Relaxed structures: R-3m Ba2NF(10-14) on F-43m InP(100)

2 cells of Ba2NF(10-14) on 4 of InP(100), with [20-2-1] along [01-1]; the film is strained by +4.7% and +3.9% in the plane and −1.9% along its normal. The learned potential PET-MAD placed the film on the substrate, for up to three pairs of terminations. DFT then relaxed up to 6 Å on each side of the interface, with the rest of the substrate held and the rest of the film rigid, and the same atoms of each slab alone.

The interface (32 Ba, 16 F, 32 In, 16 N and 32 P atoms), relaxed in r2SCAN+rVV10:
128
Lattice="0 8.3241 0 -8.3241 0 0 0 0 60.48" pbc="T T F"
P -4.158 2.026 7.917
P -8.32 6.188 7.917
In -5.768 2.087 9.74
In -2.56 2.091 9.75
In -1.606 6.25 9.74
In -6.722 6.253 9.75
P -2.081 0.005 11.148
P -6.243 4.167 11.148
P -6.248 0.008 11.151
P -2.086 4.17 11.151
In -0.003 0.025 12.646
In -0.002 4.137 12.642
In -4.165 4.187 12.646
In -4.164 8.3 12.642
P -4.162 2.081 14.111
P 0 2.081 14.111
P -4.162 6.243 14.111
P 0 6.243 14.111
In -6.243 2.081 15.582
In -2.081 2.081 15.582
In -6.243 6.243 15.582
In -2.081 6.243 15.582
P -6.243 0 17.054
P -2.081 0 17.054
P -6.243 4.162 17.054
P -2.081 4.162 17.054
In -4.162 0 18.525
In 0 0 18.525
In -4.162 4.162 18.525
In 0 4.162 18.525
P -4.162 2.081 19.997
P 0 2.081 19.997
P -4.162 6.243 19.997
P 0 6.243 19.997
In -6.243 2.081 21.468
In -2.081 2.081 21.468
In -6.243 6.243 21.468
In -2.081 6.243 21.468
P -6.243 0 22.94
P -2.081 0 22.94
P -6.243 4.162 22.94
P -2.081 4.162 22.94
In -4.162 0 24.411
In 0 0 24.411
In -4.162 4.162 24.411
In 0 4.162 24.411
P -4.162 2.081 25.883
P 0 2.081 25.883
P -4.162 6.243 25.883
P 0 6.243 25.883
In -6.265 2.119 27.354
In -2.059 2.119 27.354
In -6.244 6.184 27.362
In -2.08 6.184 27.363
P -6.18 8.304 28.784
P -2.141 8.304 28.785
P -6.367 4.16 28.912
P -1.958 4.16 28.912
In -8.322 0.489 29.966
In -4.163 3.846 30.155
In -4.161 0.496 30.335
In 0 4.371 30.698
P -4.156 6.07 31.647
P -8.322 1.876 31.967
N 0 5.384 32.59
Ba -6.285 7.767 33.097
Ba -2.027 7.761 33.095
Ba -6.103 3.885 33.18
Ba -2.219 3.881 33.18
N -4.161 5.993 33.342
F -4.157 1.173 33.482
F -8.32 7.921 34.641
Ba -8.322 5.614 35.836
Ba -8.319 1.876 35.937
N -6.308 3.852 35.883
N -2.011 3.851 35.883
Ba -4.159 5.764 35.917
F -5.842 7.942 35.931
F -2.474 7.939 35.933
Ba -4.156 1.84 35.983
N -4.163 1.729 38.638
N -0.001 1.729 38.638
Ba -6.238 3.652 38.579
Ba -2.076 3.652 38.579
F -8.323 5.886 38.639
F -4.161 5.886 38.639
Ba -6.237 8.127 38.703
Ba -2.075 8.127 38.703
Ba -8.319 1.603 41.347
Ba -4.157 1.603 41.347
F -6.242 3.837 41.407
F -2.08 3.837 41.407
N -6.244 8.004 41.406
N -2.082 8.004 41.406
Ba -8.318 6.077 41.472
Ba -4.156 6.077 41.472
Ba -6.238 7.878 44.115
Ba -2.076 7.878 44.115
F -8.323 1.788 44.175
F -4.161 1.788 44.175
Ba -6.237 4.028 44.24
Ba -2.075 4.028 44.24
N -4.163 5.955 44.174
N -0.001 5.955 44.174
N -6.244 3.906 46.942
N -2.082 3.906 46.942
Ba -8.319 5.829 46.883
Ba -4.157 5.829 46.883
F -6.242 8.063 46.943
F -2.08 8.063 46.943
Ba -8.318 1.979 47.008
Ba -4.156 1.979 47.008
Ba -6.249 3.833 49.68
Ba -2.087 3.833 49.68
Ba -6.237 0.019 49.767
Ba -2.075 0.019 49.767
N -8.311 1.96 49.779
N -4.149 1.96 49.779
F -8.305 6.082 49.837
F -4.143 6.082 49.837
N -6.205 8.035 52.269
N -2.043 8.035 52.269
Ba -8.316 1.804 52.399
Ba -4.154 1.804 52.399
F -6.12 3.9 52.456
F -1.958 3.9 52.456
Ba -4.189 6.419 52.556
Ba -0.027 6.419 52.556

The strained slab of R-3m Ba2NF(10-14) alone (32 Ba, 16 F and 16 N atoms), relaxed in r2SCAN+rVV10:
64
Lattice="0 8.3241 0 -8.3241 0 0 0 0 33.6" pbc="T T F"
Ba -6.216 7.602 7.095
Ba -2.052 7.6 7.095
Ba -6.132 3.963 7.219
Ba -1.969 3.96 7.22
F -4.774 1.576 7.254
F -0.607 1.573 7.253
N -4.303 5.914 7.382
N -0.142 5.909 7.382
F -6.321 7.928 9.778
F -2.151 7.927 9.778
Ba -8.277 1.86 9.894
Ba -4.115 1.861 9.893
N -6.254 3.762 9.852
N -2.094 3.759 9.851
Ba -8.26 5.7 9.895
Ba -4.097 5.7 9.895
N -8.317 1.75 12.635
N -4.155 1.75 12.635
Ba -6.23 3.673 12.576
Ba -2.068 3.673 12.576
F -8.315 5.907 12.636
F -4.153 5.907 12.636
Ba -6.229 8.148 12.7
Ba -2.067 8.148 12.7
Ba -8.311 1.624 15.344
Ba -4.149 1.624 15.344
F -6.234 3.858 15.404
F -2.072 3.858 15.404
N -6.236 8.025 15.403
N -2.074 8.025 15.403
Ba -8.31 6.098 15.469
Ba -4.148 6.098 15.469
Ba -6.23 7.899 18.112
Ba -2.068 7.899 18.112
F -8.315 1.809 18.172
F -4.153 1.809 18.172
Ba -6.229 4.049 18.236
Ba -2.067 4.049 18.236
N -8.317 5.976 18.171
N -4.155 5.976 18.171
N -6.236 3.926 20.939
N -2.074 3.926 20.939
Ba -8.311 5.849 20.88
Ba -4.149 5.849 20.88
F -6.234 8.084 20.94
F -2.072 8.084 20.94
Ba -8.31 2 21.005
Ba -4.148 2 21.005
Ba -6.241 3.854 23.677
Ba -2.079 3.854 23.677
Ba -6.229 0.04 23.764
Ba -2.067 0.04 23.764
N -8.303 1.981 23.776
N -4.141 1.981 23.776
F -8.297 6.103 23.834
F -4.135 6.103 23.834
N -6.197 8.056 26.265
N -2.035 8.056 26.265
Ba -8.308 1.825 26.396
Ba -4.146 1.825 26.396
F -6.112 3.921 26.453
F -1.95 3.921 26.453
Ba -4.181 6.44 26.553
Ba -0.019 6.44 26.553

The interface (32 Ba, 16 F, 32 In, 16 N and 32 P atoms), relaxed in r2SCAN+rVV10:
128
Lattice="0 8.3241 0 -8.3241 0 0 0 0 57.6" pbc="T T F"
In -0.001 0.005 7.132
In -4.163 4.167 7.132
P -4.161 1.784 7.337
P 0.001 2.387 7.339
P -8.323 5.946 7.337
P -4.161 6.549 7.339
In -6.242 2.08 8.892
In -2.084 2.08 8.893
In -6.247 6.242 8.893
In -2.08 6.242 8.892
P -6.236 4.16 10.38
P -2.088 4.161 10.38
P -6.25 8.323 10.38
P -2.074 8.322 10.38
In -4.162 0 11.844
In 0 0 11.844
In -4.162 4.162 11.844
In 0 4.162 11.844
P -4.162 2.081 13.315
P 0 2.081 13.315
P -4.162 6.243 13.315
P 0 6.243 13.315
In -6.243 2.081 14.787
In -2.081 2.081 14.787
In -6.243 6.243 14.787
In -2.081 6.243 14.787
P -6.243 0 16.258
P -2.081 0 16.258
P -6.243 4.162 16.258
P -2.081 4.162 16.258
In -4.162 0 17.73
In 0 0 17.73
In -4.162 4.162 17.73
In 0 4.162 17.73
P -4.162 2.081 19.201
P 0 2.081 19.201
P -4.162 6.243 19.201
P 0 6.243 19.201
In -6.243 2.081 20.672
In -2.081 2.081 20.672
In -6.243 6.243 20.672
In -2.081 6.243 20.672
P -6.243 0 22.144
P -2.081 0 22.144
P -6.243 4.162 22.144
P -2.081 4.162 22.144
In -4.162 0 23.616
In 0 0 23.616
In -4.162 4.162 23.616
In 0 4.162 23.616
P -4.182 2.067 25.098
P -0.005 2.087 25.077
P -8.315 6.234 25.085
P -4.169 6.249 25.087
In -6.285 2.125 26.587
In -2.073 2.184 26.554
In -6.25 6.146 26.584
In -2.072 6.199 26.554
P -1.804 0.032 28.067
P -2.33 4.188 28.131
P -6.579 8.281 28.122
P -5.942 4.124 28.151
In -4.189 0.031 28.401
In -8.297 4.251 28.995
F -4.162 0.196 30.922
Ba -2.101 2.219 31.026
Ba -1.732 6.641 30.967
Ba -6.598 1.918 31.058
N -8.283 4.417 31.072
Ba -6.173 6.269 31.099
N -0.378 0.559 31.49
F -3.86 5.256 31.499
Ba -8.171 4.259 33.694
N -6.392 6.294 33.737
Ba -4.329 0.131 33.845
N -6.117 2.119 33.784
F -2.301 2.329 33.759
F -1.882 6.351 33.772
Ba -8.184 0.049 33.883
Ba -4.34 4.223 33.858
Ba -6.147 2.195 36.492
Ba -6.147 6.357 36.492
N -4.224 0.121 36.551
F -0.057 0.119 36.552
Ba -2.297 2.195 36.616
N -4.224 4.283 36.551
F -0.057 4.281 36.552
Ba -2.297 6.357 36.616
Ba -4.098 0.114 39.26
F -6.332 2.2 39.32
N -2.175 2.202 39.319
Ba -4.098 4.276 39.26
F -6.332 6.362 39.32
N -2.175 6.364 39.319
Ba -0.248 0.114 39.384
Ba -0.248 4.276 39.384
Ba -2.049 2.195 42.028
Ba -2.049 6.357 42.028
F -4.283 0.119 42.088
N -0.126 0.121 42.087
F -4.283 4.281 42.088
N -0.126 4.283 42.087
Ba -6.523 2.195 42.152
Ba -6.523 6.357 42.152
Ba 0 0.114 44.796
Ba 0 4.276 44.796
Ba -4.474 0.114 44.92
N -6.401 2.202 44.855
F -2.234 2.2 44.856
Ba -4.474 4.276 44.92
N -6.401 6.364 44.855
F -2.234 6.362 44.856
Ba -6.328 2.207 47.593
Ba -6.328 6.369 47.593
N -4.455 0.107 47.691
F -0.253 0.1 47.75
Ba -2.514 2.195 47.68
N -4.455 4.269 47.691
F -0.253 4.262 47.75
Ba -2.514 6.357 47.68
N -2.206 2.162 50.181
N -2.206 6.324 50.181
Ba -4.3 0.112 50.312
Ba -4.3 4.274 50.312
F -6.395 2.077 50.368
F -6.395 6.239 50.368
Ba -0.59 0.147 50.468
Ba -0.59 4.309 50.468
